Relaxed structures: P6/mmm VB2(10-11) on P-4m2 InGaP2(100) [zincblende (110)]

4 cells of VB2(10-11) on 2 of InGaP2(100), with [1-210] along [001]; the film is strained by +0.4% and −4.4% in the plane and +0.9% along its normal. The learned potential PET-MAD placed the film on the substrate, for up to three pairs of terminations. DFT then relaxed up to 6 Å on each side of the interface, with the rest of the substrate held and the rest of the film rigid, and the same atoms of each slab alone.

The interface (48 B, 12 Ga, 12 In, 24 P and 24 V atoms), relaxed in r2SCAN+rVV10:
120
Lattice="0 5.7092 0 -7.9693 0 0 0 0 48" pbc="T T F"
P -5.983 3.951 6.83
P -1.998 3.951 6.83
In -3.991 5.305 7.397
In -0.006 5.305 7.397
Ga -5.975 2.845 8.94
Ga -1.99 2.845 8.94
P -7.968 1.534 8.97
P -3.984 1.534 8.97
P -5.978 4.134 10.97
P -1.993 4.134 10.97
In -7.968 5.697 11.002
In -3.984 5.697 11.002
P -3.985 1.548 12.971
P 0 1.548 12.971
Ga -5.977 2.855 12.971
Ga -1.992 2.855 12.971
In -3.985 0 14.963
In 0 0 14.963
P -5.977 4.161 14.963
P -1.992 4.161 14.963
P -3.985 1.548 16.955
P 0 1.548 16.955
Ga -5.977 2.855 16.955
Ga -1.992 2.855 16.955
In -3.985 0 18.948
In 0 0 18.948
P -5.977 4.161 18.948
P -1.992 4.161 18.948
P -3.985 1.548 20.94
P 0 1.548 20.94
Ga -5.977 2.855 20.94
Ga -1.992 2.855 20.94
In -3.985 0 22.932
In 0 0 22.932
P -5.977 4.161 22.932
P -1.992 4.161 22.932
P -7.957 1.582 24.921
Ga -2.011 2.818 24.889
Ga -5.923 2.855 24.902
P -3.966 1.501 24.967
P -5.932 4.267 26.791
In -0.059 5.635 26.801
P -2.01 4.074 26.922
In -3.902 0.062 27.088
Ga -6.134 2.953 28.695
P -7.813 1.205 28.947
P -4.145 1.715 29.036
Ga -1.508 3.422 29.131
B -2.976 2.009 30.549
B -6.929 0.629 30.555
B -6.965 3.468 30.637
B -3.041 4.876 30.678
V -4.671 0.608 31.129
V -0.733 2.015 31.128
V -4.685 3.444 31.123
V -0.709 4.88 31.088
B -2.411 0.588 31.242
B -6.387 4.914 31.206
B -6.422 2.03 31.342
B -2.461 3.442 31.3
B -1.343 0.6 32.645
B -1.341 3.448 32.644
B -5.333 4.881 32.64
B -5.307 2.024 32.661
V -7.019 0.598 33.009
V -3.032 2.02 33.027
V -7.03 3.455 32.983
V -3.049 4.881 33.006
B -4.742 0.594 33.338
B -0.771 2.024 33.348
B -4.747 3.458 33.329
B -0.756 4.878 33.307
B -3.629 0.598 34.639
B -7.611 2.026 34.631
B -3.628 3.451 34.636
B -7.616 4.879 34.632
V -1.357 0.595 34.986
V -5.341 2.025 34.973
V -1.349 3.455 34.992
V -5.344 4.88 34.986
B -7.046 0.598 35.307
B -3.062 2.025 35.307
B -7.046 3.452 35.307
B -3.062 4.879 35.307
B -5.927 0.597 36.615
B -1.942 2.025 36.615
B -5.927 3.452 36.615
B -1.942 4.879 36.615
V -3.648 0.597 36.95
V -7.633 2.024 36.95
V -3.648 3.451 36.95
V -7.633 4.879 36.95
B -1.376 0.597 37.279
B -5.361 2.025 37.279
B -1.376 3.452 37.279
B -5.361 4.879 37.279
B -0.264 0.597 38.588
B -4.248 2.024 38.588
B -0.264 3.451 38.588
B -4.248 4.878 38.588
V -5.954 0.597 38.889
V -1.97 2.024 38.889
V -5.954 3.451 38.889
V -1.97 4.879 38.889
B -3.662 0.597 39.261
B -7.647 2.024 39.261
B -3.662 3.451 39.261
B -7.647 4.879 39.261
B -2.621 0.596 40.746
B -6.606 2.023 40.746
B -2.621 3.451 40.746
B -6.606 4.878 40.746
V -0.362 0.596 40.767
V -4.347 2.023 40.767
V -0.362 3.451 40.767
V -4.347 4.878 40.767
B -5.947 0.596 41.226
B -1.962 2.023 41.226
B -5.947 3.451 41.226
B -1.962 4.878 41.226

The strained slab of P6/mmm VB2(10-11) alone (48 B and 24 V atoms), relaxed in r2SCAN+rVV10:
72
Lattice="0 5.7092 0 -7.9693 0 0 0 0 24" pbc="T T F"
B -7.014 0.599 6.744
B -3.03 2.027 6.744
B -7.014 3.454 6.744
B -3.03 4.881 6.744
V -4.634 0.599 7.18
B -2.361 0.599 7.174
B -6.346 2.026 7.174
V -0.649 2.026 7.18
V -4.634 3.454 7.18
B -2.361 3.454 7.174
B -6.346 4.881 7.174
V -0.649 4.881 7.18
B -1.336 0.599 8.679
B -5.32 2.026 8.679
B -1.336 3.454 8.679
B -5.32 4.881 8.679
V -7.004 0.599 9.046
V -3.019 2.026 9.046
V -7.004 3.454 9.046
V -3.019 4.881 9.046
B -4.732 0.599 9.365
B -0.747 2.026 9.365
B -4.732 3.454 9.365
B -0.747 4.881 9.365
B -3.613 0.599 10.668
B -7.597 2.026 10.668
B -3.613 3.454 10.668
B -7.597 4.881 10.668
V -1.332 0.599 11.019
V -5.316 2.026 11.019
V -1.332 3.454 11.019
V -5.316 4.881 11.019
B -7.029 0.599 11.342
B -3.044 2.026 11.342
B -7.029 3.454 11.342
B -3.044 4.881 11.342
B -5.91 0.599 12.651
B -1.925 2.026 12.651
B -5.91 3.454 12.651
B -1.925 4.881 12.651
V -3.631 0.598 12.985
V -7.615 2.026 12.985
V -3.631 3.453 12.985
V -7.615 4.88 12.985
B -1.359 0.599 13.314
B -5.344 2.026 13.314
B -1.359 3.454 13.314
B -5.344 4.881 13.314
B -0.247 0.598 14.623
B -4.231 2.026 14.623
B -0.247 3.453 14.623
B -4.231 4.88 14.623
V -5.937 0.598 14.924
V -1.952 2.026 14.924
V -5.937 3.453 14.924
V -1.952 4.88 14.924
B -3.645 0.598 15.296
B -7.629 2.026 15.296
B -3.645 3.453 15.296
B -7.629 4.88 15.296
B -2.604 0.598 16.781
V -0.345 0.598 16.802
B -6.588 2.025 16.781
V -4.33 2.025 16.802
B -2.604 3.453 16.781
V -0.345 3.452 16.802
B -6.588 4.88 16.781
V -4.33 4.88 16.802
B -5.93 0.598 17.261
B -1.945 2.025 17.261
B -5.93 3.452 17.261
B -1.945 4.88 17.261

The interface (48 B, 12 Ga, 12 In, 24 P and 24 V atoms), relaxed in r2SCAN+rVV10:
120
Lattice="0 5.7092 0 -7.9693 0 0 0 0 48" pbc="T T F"
P -3.989 1.449 6.712
P -0.005 1.449 6.712
Ga -5.981 2.497 7.407
Ga -1.996 2.497 7.407
In -7.968 0.016 8.849
In -3.983 0.016 8.849
P -5.977 4.179 9.024
P -1.992 4.179 9.024
P -7.968 1.523 10.933
P -3.983 1.523 10.933
Ga -5.975 2.837 10.997
Ga -1.99 2.837 10.997
In -3.985 0 12.956
In 0 0 12.956
P -5.977 4.161 12.956
P -1.992 4.161 12.956
P -3.985 1.548 14.948
P 0 1.548 14.948
Ga -5.977 2.855 14.948
Ga -1.992 2.855 14.948
In -3.985 0 16.941
In 0 0 16.941
P -5.977 4.161 16.941
P -1.992 4.161 16.941
P -3.985 1.548 18.933
P 0 1.548 18.933
Ga -5.977 2.855 18.933
Ga -1.992 2.855 18.933
In -3.985 0 20.925
In 0 0 20.925
P -5.977 4.161 20.925
P -1.992 4.161 20.925
P -3.985 1.548 22.917
P 0 1.548 22.917
Ga -5.977 2.855 22.917
Ga -1.992 2.855 22.917
P -1.978 4.124 24.924
P -5.964 4.176 24.926
In -3.945 5.704 24.907
In -0.014 5.665 24.859
P -3.935 1.658 26.812
P -7.956 1.476 26.854
Ga -5.988 2.815 26.876
Ga -1.902 2.921 27.007
In -4.074 0.108 28.728
In -7.587 0.271 29.019
P -2.117 4.249 29.021
P -6.203 3.338 29.221
B -4.955 3.245 30.648
B -1.085 4.621 30.717
B -5.039 0.373 30.788
B -1.129 1.795 30.845
V -6.741 1.834 31.198
V -2.739 3.235 31.227
V -6.762 4.631 31.238
V -2.732 0.364 31.298
B -0.521 0.358 31.399
B -4.453 1.819 31.365
B -0.499 3.217 31.407
B -4.473 4.647 31.441
B -7.375 0.364 32.759
B -3.397 1.797 32.776
B -7.373 3.224 32.772
B -3.384 4.642 32.792
V -5.11 0.369 33.116
V -1.105 1.792 33.142
V -5.084 3.223 33.141
V -1.102 4.646 33.168
B -6.794 1.793 33.448
B -2.818 0.369 33.47
B -2.81 3.218 33.471
B -6.804 4.652 33.472
B -1.698 0.365 34.774
B -5.681 1.792 34.761
B -1.694 3.22 34.77
B -5.677 4.649 34.762
V -7.388 0.366 35.121
V -3.407 1.794 35.118
V -7.389 3.217 35.117
V -3.404 4.647 35.115
B -5.113 0.365 35.441
B -1.128 1.793 35.441
B -5.113 3.22 35.441
B -1.128 4.647 35.441
B -3.994 0.365 36.749
B -0.009 1.793 36.749
B -3.994 3.22 36.749
B -0.009 4.647 36.749
V -1.715 0.365 37.083
V -5.699 1.792 37.083
V -1.715 3.219 37.083
V -5.699 4.647 37.083
B -7.412 0.365 37.412
B -3.428 1.793 37.412
B -7.412 3.22 37.412
B -3.428 4.647 37.412
B -6.3 0.365 38.721
B -2.315 1.792 38.721
B -6.3 3.219 38.721
B -2.315 4.646 38.721
V -4.021 0.365 39.022
V -0.036 1.792 39.022
V -4.021 3.219 39.022
V -0.036 4.647 39.022
B -1.728 0.365 39.394
B -5.713 1.792 39.394
B -1.728 3.219 39.394
B -5.713 4.647 39.394
V -6.398 0.364 40.9
B -0.687 0.364 40.879
B -4.672 1.792 40.879
V -2.413 1.791 40.9
V -6.398 3.219 40.9
B -0.687 3.219 40.879
B -4.672 4.646 40.879
V -2.413 4.646 40.9
B -4.013 0.364 41.359
B -0.029 1.791 41.359
B -4.013 3.219 41.359
B -0.029 4.646 41.359
